Relaxed structures from a DFT study of gaseous BMe2(OSiH3); name: dimethyl(siloxy)borane

They can include metastable forms and fragments. An ion may have rearranged or come apart. Learned potentials proposed many of the starting structures.

The neutral form of BMe2(OSiH3) (1 B, 2 C, 9 H, 1 O and 1 Si atoms, singlet), relaxed in ωB97X-D3(BJ):
14
pbc="F F F"
B 0.045 -0.394 -0.384
C 0.273 -1.304 -1.649
H -0.708 -1.489 -2.125
H 0.667 -2.298 -1.381
H 0.927 -0.845 -2.405
C -0.526 -0.973 0.974
H -1.124 -0.252 1.554
H -1.125 -1.885 0.828
H 0.331 -1.258 1.612
Si 0.242 2.159 0.623
O 0.366 0.938 -0.484
H 0.969 1.81 1.872
H 0.847 3.367 0.016
H -1.183 2.425 0.95

The cation of BMe2(OSiH3) (1 B, 2 C, 9 H, 1 O and 1 Si atoms, charge +1, doublet), relaxed in ωB97X-D3(BJ):
14
pbc="F F F"
B -0.025 -0.37 -0.136
C 0.173 -1.157 -1.555
H -0.836 -1.247 -1.988
H 0.626 -2.146 -1.426
H 0.813 -0.474 -2.137
C -0.578 -1.513 0.974
H -1.384 -0.96 1.481
H -0.914 -2.444 0.509
H 0.318 -1.652 1.602
Si 0.378 2.513 0.566
O 0.167 0.855 0.15
H 1.625 2.541 1.349
H 0.465 3.204 -0.732
H -0.828 2.85 1.342

The neutral form of BMe(OSiH3) (1 B, 1 C, 6 H, 1 O and 1 Si atoms, doublet), relaxed in ωB97X-D3(BJ):
10
pbc="F F F"
B 0.621 0.35 -0.341
C 0.823 0.437 -1.895
H -0.051 0.069 -2.444
H 1.696 -0.158 -2.181
H 1.038 1.464 -2.201
Si -0.828 -0.433 1.864
O -0.43 -0.228 0.26
H 0.194 0.186 2.735
H -0.916 -1.887 2.122
H -2.147 0.2 2.081

The cation of BMe(OSiH3) (1 B, 1 C, 6 H, 1 O and 1 Si atoms, charge +1, singlet), relaxed in ωB97X-D3(BJ):
10
pbc="F F F"
B 0.244 0.123 -0.65
C 0.768 0.387 -2.037
H 0.071 -0.014 -2.78
H 1.742 -0.094 -2.164
H 0.878 1.464 -2.195
Si -0.796 -0.401 2.111
O -0.183 -0.093 0.484
H 0.148 0.337 2.958
H -0.719 -1.863 2.215
H -2.153 0.153 2.057

The anion of BMe(OSiH3) (1 B, 1 C, 6 H, 1 O and 1 Si atoms, charge -1, singlet), relaxed in ωB97X-D3(BJ):
10
pbc="F F F"
B -0.591 -0.202 -0.585
C 0.652 0.372 -1.454
H 0.435 0.345 -2.529
H 1.564 -0.211 -1.266
H 0.887 1.407 -1.168
Si -0.335 -0.237 1.51
O -1.714 -0.647 -1.016
H 0.912 0.335 2.156
H -0.376 -1.628 2.09
H -1.433 0.468 2.261
